Relaxed structures from a DFT study of B substituting for Si at the (101) twin boundary in MnP-type NiSi

They can include metastable forms and reference structures, such as a clean host or a free molecule. Learned potentials proposed many of the starting structures, and made any amorphous part.

A periodic cell (BNi112Si111), relaxed in r2SCAN with the first 40 atoms held:
224
Lattice="6.6893 7.5588 0 -6.6893 7.5588 0 0 0 26.6576" pbc="T T T"
Si -4.18 5.128 0.208
Si 2.509 5.129 0.208
Si -0.836 4.463 0.3
Ni -2.244 6.385 0.345
Ni 0.572 6.385 0.345
Ni 4.445 6.385 0.345
Si -0.836 12.023 0.3
Ni 0.572 13.943 0.345
Ni -2.636 4.137 1.7
Ni 0.964 4.137 1.699
Ni -2.636 11.696 1.7
Ni 0.964 11.696 1.699
Si 0.841 1.821 1.822
Ni -4.182 7.773 1.778
Ni 2.507 7.773 1.778
Si -2.514 9.378 1.822
Si 0.841 9.38 1.822
Si 4.175 9.378 1.822
Ni -0.835 7.816 1.908
Ni 5.854 7.816 1.908
Ni -0.835 4.036 24.75
Ni -0.835 11.595 24.75
Si -2.514 5.599 24.836
Si 0.841 5.6 24.835
Si 4.175 5.599 24.836
Si 0.841 13.159 24.835
Ni 2.507 3.994 24.88
Ni 2.507 11.553 24.88
Ni -5.725 7.917 24.958
Ni -2.636 7.916 24.958
Ni 0.964 7.916 24.958
Ni 4.053 7.916 24.958
Ni -2.244 2.605 26.313
Ni 0.572 2.605 26.313
Ni -2.244 10.165 26.313
Ni 0.572 10.164 26.313
Si -0.836 8.243 26.357
Si 5.853 8.243 26.357
Si -4.18 8.908 26.449
Si 2.509 8.908 26.449
Si -2.507 6.304 2.585
Si 0.832 6.302 2.585
Si 4.183 6.303 2.586
Si 0.828 13.861 2.584
Si -0.837 4.367 3.196
Si -0.837 11.928 3.197
Si 2.506 4.404 3.318
Si 2.506 11.962 3.313
Si -4.188 8.864 3.827
Si 2.509 8.863 3.828
Si -0.839 1.303 3.889
Si -0.838 8.863 3.883
Ni -2.507 2.867 4.031
Ni 0.826 2.868 4.032
Ni -2.507 10.427 4.025
Ni 0.829 10.427 4.025
Ni -4.189 6.611 4.13
Ni -0.836 6.575 4.138
Ni 2.505 6.611 4.134
Ni -0.838 14.135 4.143
Ni -2.525 8.22 5.442
Ni -0.837 4.369 5.504
Ni 2.507 4.374 5.547
Ni -5.85 8.227 5.469
Ni 0.849 8.22 5.45
Ni 4.172 8.219 5.465
Ni -0.834 11.933 5.506
Ni 2.499 11.924 5.539
Si -2.515 5.947 5.667
Si 0.835 5.961 5.699
Si 4.181 5.955 5.687
Si 0.833 13.524 5.698
Si -2.519 2.863 6.304
Si 0.831 2.876 6.311
Si -2.509 10.424 6.293
Si 0.834 10.42 6.299
Si -4.184 8.521 7.033
Si -0.837 8.493 6.992
Si 2.498 8.496 7.048
Si 5.852 8.495 7.042
Si -4.187 5.395 7.64
Si -0.853 5.405 7.63
Si -0.833 12.968 7.645
Si 2.492 5.415 7.657
Ni -2.533 6.985 7.748
Ni -5.846 6.996 7.827
Ni 0.822 6.985 7.825
Ni 4.179 6.991 7.796
Ni -0.854 3.143 7.876
Ni 2.526 3.15 7.882
Ni -0.842 10.707 7.852
Ni 2.491 10.693 7.886
Ni -2.511 4.738 9.211
Ni 0.792 4.805 9.202
Ni 4.167 4.792 9.184
Ni -0.861 8.495 9.213
Ni 0.855 12.357 9.189
Ni -0.818 0.94 9.315
Ni -4.161 8.512 9.302
Ni 2.486 8.484 9.312
Si 0.844 2.509 9.443
Si 0.783 10.042 9.487
Si 4.166 10.04 9.524
Si -2.447 10.086 9.555
Si -2.481 6.973 9.956
Si 4.181 6.981 10.039
Si -5.795 7.009 10.149
Si 0.708 7.072 10.168
Si 2.451 5.107 10.726
Si -0.818 12.624 10.724
Si -4.181 5.043 10.772
Si -0.852 5.033 10.782
Ni 0.861 3.54 11.421
Ni 0.832 11.16 11.408
Si -0.833 1.99 11.512
Si 2.417 9.541 11.502
Si -4.074 9.596 11.477
Ni -2.547 11.316 11.49
Ni -2.54 3.563 11.588
Ni 2.575 7.226 11.621
Ni 5.774 7.225 11.626
Ni -3.918 7.248 11.68
Ni -1.143 7.18 11.714
Ni -0.528 4.911 13.013
Ni 2.193 5.011 12.996
Si -5.823 6.877 13.019
Si 0.755 6.927 12.991
Ni -0.612 12.491 12.97
Ni 2.204 12.514 13.016
Si 4.164 6.227 13.066
B -2.441 8.103 13.114
Si -2.504 5.947 13.192
Si -2.405 10.257 13.424
Si 4.169 9.907 13.546
Si 0.88 3.079 13.625
Si 0.807 10.652 13.595
Ni -0.535 1.17 13.67
Ni -4.325 8.734 13.661
Ni 2.182 8.737 13.665
Ni -0.614 8.763 13.7
Ni -0.943 3.383 15.028
Ni 2.678 3.422 15.015
Ni 2.613 10.949 15.025
Ni -2.521 7.294 15.097
Ni 4.182 7.354 15.072
Ni -0.951 10.991 15.058
Si -0.834 13.31 15.126
Si -4.196 5.698 15.197
Si -0.823 5.7 15.186
Si 2.531 5.739 15.16
Ni -5.826 7.305 15.23
Ni 0.83 7.283 15.231
Si -0.819 1.238 15.914
Si -4.164 8.822 15.92
Si -0.828 8.802 15.923
Si 2.495 8.794 15.91
Si 0.86 3.185 16.516
Si 0.838 10.736 16.537
Si -2.508 3.146 16.629
Si -2.497 10.699 16.653
Si 4.19 6.263 17.14
Si -2.506 6.233 17.175
Si 0.845 6.246 17.218
Si 0.842 13.813 17.215
Ni -0.821 4.672 17.358
Ni 2.523 4.691 17.355
Ni 2.501 12.232 17.367
Ni -0.829 12.257 17.353
Ni 0.849 0.979 17.466
Ni -2.499 8.491 17.463
Ni 0.836 8.529 17.477
Ni 4.185 8.504 17.454
Ni 0.844 3.188 18.826
Ni -4.172 6.899 18.791
Ni -0.838 6.894 18.793
Ni 2.521 6.904 18.784
Ni 5.851 6.902 18.784
Ni 0.836 10.746 18.837
Ni -2.505 3.189 18.864
Ni -2.505 10.75 18.878
Si -0.831 1.603 19.016
Si -4.175 9.165 19.01
Si -0.834 9.157 19.027
Si 2.512 9.168 19.009
Si -0.827 4.691 19.631
Si 2.512 4.704 19.624
Si -0.831 12.256 19.627
Si 2.508 12.256 19.633
Si -5.856 6.628 20.358
Si -2.502 6.622 20.364
Si 0.838 6.629 20.357
Si 4.189 6.626 20.361
Si 0.84 2.167 20.963
Si -2.504 9.717 20.979
Si 0.838 9.724 20.968
Si 4.186 9.717 20.974
Ni -4.179 8.134 21.115
Ni 2.512 8.136 21.114
Ni -2.509 4.422 21.202
Ni 0.848 4.426 21.198
Ni -0.831 8.135 21.158
Ni 5.859 8.139 21.153
Ni -2.51 11.985 21.203
Ni 0.841 11.985 21.201
Ni -0.833 2.79 22.517
Ni -0.836 10.347 22.52
Ni -4.18 10.383 22.524
Ni 2.508 10.384 22.523
Ni -5.858 6.641 22.63
Ni -2.502 6.639 22.631
Ni 0.833 6.641 22.629
Ni 4.187 6.641 22.63
Si -4.181 5.078 22.828
Si -0.833 5.076 22.772
Si 2.51 5.077 22.828
Si -0.836 12.636 22.773
Si -4.181 8.178 23.342
Si 2.509 8.179 23.342
Si -0.835 8.144 23.465
Si 5.854 8.145 23.463
Si 0.833 2.521 24.073
Si -2.505 10.081 24.074
Si 0.833 10.08 24.073
Si 4.185 10.081 24.072

A periodic cell (BNi112Si111), relaxed in r2SCAN with the first 40 atoms held:
224
Lattice="6.6893 7.5588 0 -6.6893 7.5588 0 0 0 26.6576" pbc="T T T"
Si -4.18 5.128 0.208
Si 2.509 5.129 0.208
Si -0.836 4.463 0.3
Ni -2.244 6.385 0.345
Ni 0.572 6.385 0.345
Ni 4.445 6.385 0.345
Si -0.836 12.023 0.3
Ni 0.572 13.943 0.345
Ni -2.636 4.137 1.7
Ni 0.964 4.137 1.699
Ni -2.636 11.696 1.7
Ni 0.964 11.696 1.699
Si 0.841 1.821 1.822
Ni -4.182 7.773 1.778
Ni 2.507 7.773 1.778
Si -2.514 9.378 1.822
Si 0.841 9.38 1.822
Si 4.175 9.378 1.822
Ni -0.835 7.816 1.908
Ni 5.854 7.816 1.908
Ni -0.835 4.036 24.75
Ni -0.835 11.595 24.75
Si -2.514 5.599 24.836
Si 0.841 5.6 24.835
Si 4.175 5.599 24.836
Si 0.841 13.159 24.835
Ni 2.507 3.994 24.88
Ni 2.507 11.553 24.88
Ni -5.725 7.917 24.958
Ni -2.636 7.916 24.958
Ni 0.964 7.916 24.958
Ni 4.053 7.916 24.958
Ni -2.244 2.605 26.313
Ni 0.572 2.605 26.313
Ni -2.244 10.165 26.313
Ni 0.572 10.164 26.313
Si -0.836 8.243 26.357
Si 5.853 8.243 26.357
Si -4.18 8.908 26.449
Si 2.509 8.908 26.449
Si -2.507 6.304 2.586
Si 0.831 6.303 2.587
Si 4.184 6.304 2.586
Si 0.831 13.861 2.588
Si -0.836 4.37 3.198
Si -0.837 11.928 3.201
Si 2.507 4.405 3.319
Si 2.508 11.962 3.321
Si -4.184 8.861 3.833
Si 2.508 8.864 3.831
Si -0.836 1.301 3.889
Si -0.837 8.864 3.886
Ni -2.502 2.868 4.031
Ni 0.829 2.867 4.032
Ni -2.507 10.426 4.031
Ni 0.829 10.429 4.033
Ni -4.183 6.61 4.14
Ni -0.838 6.578 4.143
Ni 2.506 6.613 4.137
Ni -0.838 14.134 4.146
Ni -0.833 4.374 5.509
Ni 2.507 4.373 5.55
Ni -5.847 8.22 5.473
Ni -2.515 8.22 5.464
Ni 0.842 8.228 5.468
Ni 4.176 8.22 5.464
Ni -0.837 11.937 5.516
Ni 2.512 11.937 5.555
Si -2.503 5.959 5.696
Si 0.836 5.965 5.696
Si 4.179 5.959 5.696
Si 0.836 13.521 5.706
Si -2.502 2.862 6.3
Si 0.832 2.865 6.307
Si -2.512 10.421 6.3
Si 0.833 10.434 6.309
Si -0.835 8.502 7.037
Si 2.507 8.508 7.042
Si 5.851 8.492 7.046
Si -4.18 8.499 7.051
Si -0.832 5.399 7.644
Si -4.171 5.418 7.667
Si 2.5 5.407 7.657
Si -0.85 12.97 7.655
Ni -5.857 6.994 7.839
Ni -2.498 6.994 7.812
Ni 0.832 6.993 7.827
Ni 4.169 6.994 7.812
Ni -0.841 3.139 7.878
Ni 2.51 3.143 7.882
Ni -0.854 10.71 7.875
Ni 2.522 10.714 7.879
Ni -2.482 4.76 9.223
Ni 0.835 4.777 9.199
Ni 4.157 4.761 9.224
Ni 0.835 12.356 9.191
Ni -4.174 8.497 9.322
Ni -0.832 8.504 9.309
Ni 2.504 8.505 9.309
Ni 5.847 8.497 9.323
Si 0.835 10.07 9.43
Si 0.836 2.495 9.464
Si -2.512 10.071 9.518
Si 4.183 10.07 9.518
Si -5.854 7 10.146
Si -2.465 6.968 10.06
Si 0.835 6.98 10.117
Si 4.138 6.969 10.061
Si -4.176 5.067 10.742
Si -0.842 12.627 10.742
Si -0.813 5.061 10.802
Si 2.485 5.061 10.804
Ni 0.835 3.56 11.443
Ni 0.834 11.117 11.405
Si -0.846 1.984 11.512
Si -4.174 9.543 11.512
Si -0.824 9.546 11.502
Si 2.492 9.547 11.502
Ni -2.516 3.59 11.588
Ni -4.053 7.218 11.635
Ni 5.725 7.219 11.635
Ni -2.502 11.149 11.588
Ni -0.848 7.227 11.657
Ni 2.518 7.228 11.655
B 0.836 7.1 12.947
Ni -0.44 5.135 13.05
Si -5.854 6.894 13.018
Ni -0.565 12.525 12.978
Ni 2.235 12.525 12.978
Ni 2.103 5.142 13.052
Si -2.486 6.176 13.084
Si 4.155 6.176 13.083
Si -2.475 9.893 13.537
Si 4.148 9.896 13.536
Si 0.836 3.159 13.649
Ni -0.502 8.69 13.631
Ni 2.175 8.692 13.631
Si 0.836 10.661 13.607
Ni -0.555 1.193 13.666
Ni -4.463 8.752 13.667
Ni -0.995 3.409 15.007
Ni 2.667 3.408 15.008
Ni 0.837 7.166 15.042
Ni -0.964 10.962 15.004
Ni 2.635 10.962 15.005
Si -4.177 5.727 15.142
Ni -2.517 7.339 15.079
Ni 4.188 7.338 15.079
Si -0.843 13.284 15.143
Si -0.898 5.704 15.201
Si 2.569 5.704 15.203
Ni -5.855 7.299 15.228
Si -0.838 1.25 15.905
Si -4.18 8.807 15.906
Si -0.798 8.762 15.863
Si 2.471 8.761 15.864
Si 0.835 3.19 16.501
Si 0.835 10.713 16.505
Si -2.529 3.138 16.631
Si -2.486 10.697 16.632
Si 0.836 6.243 17.141
Si -2.52 6.248 17.154
Si 4.192 6.248 17.154
Si 0.836 13.819 17.204
Ni -0.842 4.676 17.349
Ni 2.515 4.676 17.349
Ni -0.815 12.242 17.346
Ni 2.487 12.242 17.346
Ni -2.487 8.499 17.443
Ni 0.835 8.508 17.44
Ni 4.163 8.499 17.443
Ni 0.834 0.988 17.456
Ni 0.834 3.187 18.818
Ni -4.174 6.904 18.774
Ni -0.829 6.894 18.774
Ni 2.5 6.897 18.77
Ni 5.844 6.901 18.778
Ni 0.833 10.748 18.823
Ni -2.519 3.187 18.859
Ni -2.5 10.745 18.859
Si -0.843 1.602 19.008
Si -4.177 9.168 18.995
Si -0.829 9.154 19.01
Si 2.498 9.161 18.996
Si -0.833 4.691 19.62
Si 2.505 4.698 19.616
Si -0.833 12.258 19.621
Si 2.505 12.264 19.617
Si -5.857 6.635 20.35
Si -2.499 6.624 20.351
Si 0.833 6.622 20.353
Si 4.175 6.624 20.351
Si 0.836 2.163 20.954
Si -2.506 9.717 20.969
Si 0.836 9.727 20.953
Si 4.181 9.718 20.969
Ni -4.178 8.135 21.106
Ni -0.832 8.137 21.147
Ni 2.506 8.135 21.106
Ni 5.851 8.137 21.146
Ni -2.515 4.423 21.192
Ni 0.842 4.422 21.193
Ni -2.513 11.982 21.192
Ni 0.842 11.987 21.188
Ni -0.836 2.788 22.514
Ni -0.836 10.347 22.512
Ni -4.182 10.382 22.519
Ni 2.505 10.383 22.518
Ni -5.86 6.639 22.624
Ni -2.503 6.638 22.624
Ni 0.83 6.638 22.625
Ni 4.183 6.638 22.624
Si -4.182 5.076 22.824
Si -0.837 5.073 22.769
Si 2.508 5.074 22.825
Si -0.837 12.634 22.769
Si -4.181 8.176 23.337
Si 2.507 8.177 23.338
Si -0.836 8.142 23.459
Si 5.852 8.143 23.458
Si 0.832 2.52 24.07
Si -2.505 10.08 24.071
Si 0.832 10.08 24.071
Si 4.183 10.081 24.07

A periodic cell (BNi112Si111), relaxed in r2SCAN with the first 40 atoms held:
224
Lattice="6.6893 7.5588 0 -6.6893 7.5588 0 0 0 26.6576" pbc="T T T"
Si -4.18 5.128 0.208
Si 2.509 5.129 0.208
Si -0.836 4.463 0.3
Ni -2.244 6.385 0.345
Ni 0.572 6.385 0.345
Ni 4.445 6.385 0.345
Si -0.836 12.023 0.3
Ni 0.572 13.943 0.345
Ni -2.636 4.137 1.7
Ni 0.964 4.137 1.699
Ni -2.636 11.696 1.7
Ni 0.964 11.696 1.699
Si 0.841 1.821 1.822
Ni -4.182 7.773 1.778
Ni 2.507 7.773 1.778
Si -2.514 9.378 1.822
Si 0.841 9.38 1.822
Si 4.175 9.378 1.822
Ni -0.835 7.816 1.908
Ni 5.854 7.816 1.908
Ni -0.835 4.036 24.75
Ni -0.835 11.595 24.75
Si -2.514 5.599 24.836
Si 0.841 5.6 24.835
Si 4.175 5.599 24.836
Si 0.841 13.159 24.835
Ni 2.507 3.994 24.88
Ni 2.507 11.553 24.88
Ni -5.725 7.917 24.958
Ni -2.636 7.916 24.958
Ni 0.964 7.916 24.958
Ni 4.053 7.916 24.958
Ni -2.244 2.605 26.313
Ni 0.572 2.605 26.313
Ni -2.244 10.165 26.313
Ni 0.572 10.164 26.313
Si -0.836 8.243 26.357
Si 5.853 8.243 26.357
Si -4.18 8.908 26.449
Si 2.509 8.908 26.449
Si -2.506 6.303 2.586
Si 0.83 6.302 2.584
Si 4.183 6.305 2.583
Si 0.833 13.861 2.584
Si -0.835 4.369 3.197
Si -0.837 11.928 3.19
Si 2.508 4.405 3.312
Si 2.507 11.963 3.317
Si -4.181 8.86 3.829
Si 2.506 8.865 3.826
Si -0.836 1.306 3.881
Si -0.839 8.859 3.885
Ni -2.505 2.869 4.025
Ni 0.833 2.867 4.024
Ni -2.505 10.423 4.024
Ni 0.827 10.426 4.024
Ni -4.184 6.608 4.137
Ni -0.836 6.573 4.142
Ni 2.505 6.612 4.131
Ni -0.836 14.135 4.137
Ni 4.175 8.222 5.448
Ni -0.829 4.373 5.508
Ni 2.511 4.367 5.538
Ni -5.847 8.218 5.457
Ni -2.514 8.209 5.458
Ni 0.841 8.217 5.456
Ni -0.838 11.927 5.496
Ni 2.502 11.933 5.548
Si -2.506 5.948 5.691
Si 0.841 5.959 5.699
Si 4.182 5.953 5.672
Si 0.83 13.518 5.698
Si -2.507 2.869 6.293
Si 0.842 2.863 6.295
Si -2.507 10.409 6.289
Si 0.823 10.422 6.294
Si -4.186 8.485 7.038
Si -0.832 8.48 7.033
Si 2.506 8.505 7.019
Si 5.854 8.499 7.015
Si 2.518 5.397 7.643
Si -0.85 12.949 7.629
Si -4.201 5.414 7.664
Si -0.821 5.407 7.651
Ni -5.877 6.987 7.829
Ni -2.51 6.982 7.8
Ni 0.852 6.986 7.83
Ni 4.179 6.989 7.772
Ni -0.832 3.147 7.858
Ni 2.521 3.132 7.866
Ni -0.852 10.688 7.862
Ni 2.5 10.709 7.862
Ni 4.183 4.739 9.195
Ni -2.508 4.772 9.188
Ni 0.88 4.796 9.207
Ni 0.789 12.356 9.207
Ni -4.2 8.477 9.303
Ni -0.816 8.476 9.304
Ni 2.512 8.499 9.28
Ni 5.847 8.499 9.28
Si 0.841 2.498 9.431
Si 0.829 10.058 9.431
Si -2.508 10.029 9.489
Si 4.18 10.065 9.453
Si 4.18 6.938 9.989
Si -2.508 6.973 10.045
Si -5.926 7.005 10.152
Si 0.905 7.003 10.152
Si -4.208 5.081 10.726
Si -0.81 5.08 10.727
Si 2.536 5.077 10.824
Si -0.864 12.636 10.824
Ni 0.815 3.533 11.405
Ni 0.853 11.092 11.405
Si -0.864 1.999 11.473
Ni -2.511 3.616 11.459
Si -4.192 9.533 11.511
Si -0.829 9.533 11.512
Si 2.531 9.557 11.473
Ni -2.51 11.121 11.497
Ni -4.124 7.219 11.62
Ni -0.895 7.218 11.622
Ni 2.76 7.259 11.684
Ni 5.6 7.26 11.685
Ni 2.195 4.88 13.024
Ni -4.378 4.952 12.977
Ni -0.642 4.951 12.977
Si -5.921 6.837 13.024
Si 0.902 6.834 13.024
Ni -0.522 12.44 13.024
Si -2.511 6.39 13.118
B 4.18 7.798 13.115
Si -2.508 10.164 13.515
Si 4.18 10.373 13.516
Si 0.829 3.057 13.603
Si 0.844 10.617 13.603
Ni -0.749 1.162 13.669
Ni -4.397 8.726 13.673
Ni -0.618 8.726 13.673
Ni 2.419 8.721 13.669
Ni -0.917 3.44 15.049
Ni 2.616 3.408 15.049
Ni -0.944 10.967 15.048
Si 2.579 5.731 15.115
Si -4.196 5.76 15.141
Si -0.825 5.759 15.142
Ni 4.179 7.374 15.1
Ni 2.588 10.999 15.05
Si -0.911 13.29 15.116
Ni -5.885 7.325 15.216
Ni -2.509 7.343 15.152
Ni 0.866 7.324 15.216
Si -0.839 1.279 15.931
Si -4.189 8.806 15.917
Si -0.827 8.808 15.916
Si 2.511 8.838 15.932
Si 0.85 3.187 16.549
Si 0.821 10.746 16.549
Si -2.508 3.172 16.636
Si -2.508 10.706 16.646
Si 4.181 6.264 17.148
Si -2.508 6.243 17.169
Si 0.862 6.254 17.181
Si 0.81 13.814 17.181
Ni -0.816 4.698 17.356
Ni 2.515 4.689 17.364
Ni -0.842 12.248 17.364
Ni 2.489 12.258 17.356
Ni 0.831 0.978 17.475
Ni -2.506 8.502 17.47
Ni 0.839 8.536 17.475
Ni 4.182 8.521 17.476
Ni 0.838 3.192 18.844
Ni -4.189 6.901 18.78
Ni -0.829 6.897 18.784
Ni 2.516 6.906 18.789
Ni 5.844 6.903 18.794
Ni 0.828 10.751 18.844
Ni -2.509 3.196 18.871
Ni -2.509 10.744 18.878
Si -0.836 1.606 19.027
Si -4.184 9.164 19.011
Si -0.836 9.156 19.025
Si 2.505 9.173 19.015
Si -0.83 4.699 19.627
Si 2.51 4.704 19.628
Si -0.838 12.257 19.632
Si 2.502 12.264 19.622
Si -5.861 6.631 20.358
Si -2.506 6.63 20.352
Si 0.836 6.631 20.358
Si 4.183 6.627 20.365
Si 0.838 2.166 20.969
Si -2.507 9.716 20.979
Si 0.834 9.725 20.969
Si 4.182 9.722 20.979
Ni -4.182 8.133 21.116
Ni 2.51 8.139 21.118
Ni -2.514 4.428 21.197
Ni 0.843 4.428 21.201
Ni -0.834 8.135 21.158
Ni 5.854 8.14 21.159
Ni -2.514 11.983 21.207
Ni 0.841 11.987 21.2
Ni -0.836 2.791 22.519
Ni -0.838 10.348 22.521
Ni -4.181 10.384 22.526
Ni 2.506 10.385 22.525
Ni -5.859 6.641 22.63
Ni -2.505 6.639 22.626
Ni 0.83 6.641 22.63
Ni 4.185 6.641 22.633
Si -4.181 5.078 22.827
Si -0.838 5.077 22.771
Si 2.507 5.078 22.829
Si -0.836 12.636 22.773
Si -4.181 8.178 23.342
Si 2.508 8.179 23.344
Si -0.837 8.143 23.464
Si 5.853 8.145 23.465
Si 0.833 2.522 24.073
Si -2.506 10.081 24.074
Si 0.831 10.08 24.073
Si 4.183 10.082 24.073

A slab (BNi112Si111), relaxed in r2SCAN with the first 40 atoms held:
224
Lattice="6.6893 7.5588 0 -6.6893 7.5588 0 0 0 38.27" pbc="T T F"
Ni -0.835 4.032 16.086
Ni -0.835 11.591 16.086
Ni 2.51 3.987 16.232
Si -2.513 5.596 16.167
Si 0.843 5.596 16.166
Si 4.176 5.596 16.167
Ni 2.51 11.546 16.232
Si 0.843 13.155 16.166
Ni -5.717 7.916 16.297
Ni -2.641 7.917 16.297
Ni 0.972 7.916 16.297
Ni 4.048 7.916 16.297
Ni -2.233 2.606 17.647
Ni 0.563 2.605 17.648
Ni -2.233 10.165 17.647
Ni 0.563 10.163 17.648
Si -0.835 8.24 17.679
Si 5.854 8.24 17.679
Si -4.179 8.942 17.774
Si 2.51 8.942 17.774
Si -4.178 5.164 18.203
Si 2.511 5.164 18.203
Si -0.835 4.461 18.295
Ni -2.232 6.383 18.331
Ni 0.562 6.382 18.329
Ni 4.457 6.383 18.331
Si -0.835 12.02 18.295
Ni 0.562 13.941 18.329
Ni -2.638 4.144 19.686
Ni 0.971 4.143 19.681
Ni -2.638 11.704 19.686
Ni 0.971 11.702 19.681
Si 0.845 1.825 19.814
Ni -4.18 7.777 19.752
Ni 2.509 7.777 19.752
Si -2.514 9.383 19.81
Si 0.845 9.383 19.814
Si 4.175 9.383 19.81
Ni -0.833 7.823 19.89
Ni 5.856 7.823 19.89
Ni -0.835 3.483 6.493
Ni 2.509 3.48 6.496
Si -4.181 5.72 6.548
Si 2.511 5.721 6.548
Ni -5.85 7.279 6.548
Ni -2.512 7.28 6.548
Ni 0.842 7.279 6.548
Ni 4.18 7.279 6.548
Ni -0.835 11.04 6.493
Ni 2.509 11.039 6.496
Si -0.835 5.726 6.551
Si -0.835 13.282 6.55
Si -0.835 1.274 7.085
Si -4.182 8.832 7.094
Si -0.836 8.831 7.086
Si 2.51 8.832 7.094
Si -2.506 3.148 7.88
Si 0.835 3.148 7.88
Si -2.506 10.706 7.88
Si 0.836 10.705 7.88
Si -2.507 6.268 8.539
Si 0.837 6.268 8.538
Si 4.184 6.268 8.539
Si 0.836 13.826 8.538
Ni -0.835 4.716 8.748
Ni 2.51 4.717 8.748
Ni -0.835 12.274 8.748
Ni 2.509 12.275 8.747
Ni 0.831 0.974 8.788
Ni -2.503 8.533 8.788
Ni 0.832 8.533 8.788
Ni 4.188 8.533 8.788
Ni -4.18 6.922 10.15
Ni 2.51 6.922 10.15
Ni -2.508 3.211 10.177
Ni 0.836 3.211 10.177
Ni -0.835 6.919 10.155
Ni 5.854 6.919 10.156
Ni -2.508 10.769 10.177
Ni 0.836 10.769 10.177
Si -0.837 1.619 10.32
Si -4.181 9.183 10.303
Si -0.837 9.177 10.319
Si 2.509 9.183 10.303
Si -0.834 4.714 10.988
Si 2.511 4.719 10.983
Si -0.834 12.272 10.988
Si 2.511 12.278 10.983
Si -5.854 6.637 11.704
Si -2.505 6.638 11.704
Si 0.836 6.638 11.704
Si 4.184 6.638 11.704
Si 0.837 2.176 12.283
Si -2.505 9.734 12.283
Si 0.837 9.734 12.282
Si 4.184 9.734 12.283
Ni -4.18 8.157 12.445
Ni 2.51 8.157 12.445
Ni -0.833 8.155 12.487
Ni 5.856 8.155 12.487
Ni -2.512 4.43 12.55
Ni 0.845 4.431 12.551
Ni -2.512 11.989 12.55
Ni 0.845 11.989 12.551
Ni -0.836 2.787 13.848
Ni -0.836 10.346 13.848
Ni -4.18 10.383 13.854
Ni 2.509 10.383 13.854
Ni -5.858 6.643 13.975
Ni -2.504 6.643 13.975
Ni 0.832 6.643 13.975
Ni 4.186 6.643 13.975
Si -0.836 5.077 14.112
Si -0.836 12.636 14.112
Si -4.18 5.074 14.173
Si 2.51 5.074 14.173
Si -4.18 8.181 14.673
Si 2.51 8.181 14.673
Si -0.835 8.145 14.798
Si 5.854 8.145 14.798
Si 0.834 2.522 15.405
Si -2.506 10.08 15.405
Si 0.834 10.081 15.405
Si 4.183 10.081 15.405
Si -2.503 6.31 20.574
Si 0.835 6.306 20.569
Si 4.182 6.312 20.57
Si 0.832 13.867 20.569
Si -0.832 4.37 21.184
Si -0.835 11.934 21.175
Si 2.508 4.408 21.303
Si 2.508 11.969 21.301
Si -4.181 8.863 21.809
Si 2.51 8.865 21.808
Si -0.839 1.311 21.868
Si -0.833 8.862 21.867
Ni -2.506 2.872 22.015
Ni 0.834 2.871 22.01
Ni -2.502 10.427 22.004
Ni 0.83 10.431 22
Ni -4.186 6.613 22.122
Ni -0.829 6.574 22.131
Ni 2.507 6.613 22.123
Ni -0.838 14.141 22.127
Ni -5.851 8.227 23.443
Ni -2.512 8.212 23.431
Ni 0.853 8.217 23.44
Ni 4.169 8.227 23.443
Ni -0.823 4.378 23.499
Ni 2.512 4.377 23.533
Ni -0.833 11.942 23.482
Ni 2.495 11.941 23.529
Si -2.505 5.943 23.661
Si 0.844 5.965 23.698
Si 4.183 5.96 23.673
Si 0.828 13.533 23.689
Si -2.514 2.873 24.285
Si 0.844 2.868 24.285
Si -2.504 10.413 24.264
Si 0.829 10.42 24.267
Si -0.835 0.95 25.004
Si -4.185 8.505 25.007
Si -0.82 8.49 24.992
Si 2.5 8.515 25.028
Si -4.208 5.419 25.639
Si 2.52 5.406 25.649
Si -0.843 12.97 25.626
Si -0.817 5.407 25.654
Ni -2.51 6.993 25.733
Ni -0.837 3.16 25.843
Ni -5.867 7.001 25.833
Ni 0.854 6.983 25.841
Ni 4.173 7.008 25.767
Ni -0.845 10.712 25.819
Ni 2.487 10.717 25.85
Ni 2.535 3.146 25.857
Ni -2.532 4.744 27.166
Ni 0.888 4.802 27.236
Ni -2.492 12.296 27.206
Ni 0.808 12.355 27.214
Ni -4.188 8.498 27.275
Ni -0.808 8.452 27.258
Ni 2.48 8.492 27.309
Ni 5.85 8.502 27.273
Si 0.844 2.524 27.413
Si 0.798 10.056 27.409
Si -2.438 10.03 27.468
Si 4.145 10.074 27.457
Si -2.523 6.918 27.937
Si 4.171 6.943 27.993
Si -5.851 7.023 28.182
Si 0.874 6.974 28.204
Si -4.21 5.023 28.766
Si -0.854 5.056 28.765
Si -0.852 12.701 28.794
Si 2.608 4.979 28.879
B -0.853 9.48 29.036
Si -0.867 2.036 29.303
Si -4.14 9.623 29.34
Si 2.421 9.585 29.439
Ni 0.638 11.044 29.411
Ni 0.842 3.538 29.464
Ni -2.546 3.57 29.605
Ni -3.925 7.281 29.639
Ni -1.063 7.308 29.574
Ni -2.216 10.96 29.585
Ni 2.774 7.258 29.713
Ni 5.608 7.288 29.702
Ni -4.558 5.163 30.941
Si -2.471 5.841 30.95
Si -2.385 8.856 30.935
Ni -0.235 9.256 30.874
Ni -0.404 5.117 30.969
Si 4.216 5.769 31.014
Si -5.833 7.101 31.03
Si 0.755 7.108 31.012
Ni -0.353 12.685 31.012
Ni 2.083 5.183 31.05
Si 4.22 9.005 31.163
Ni -0.265 1.525 31.353
Ni -4.553 8.987 31.432
Ni 2.058 8.882 31.54
Si 1.091 10.903 31.712
Si 0.959 3.36 31.81
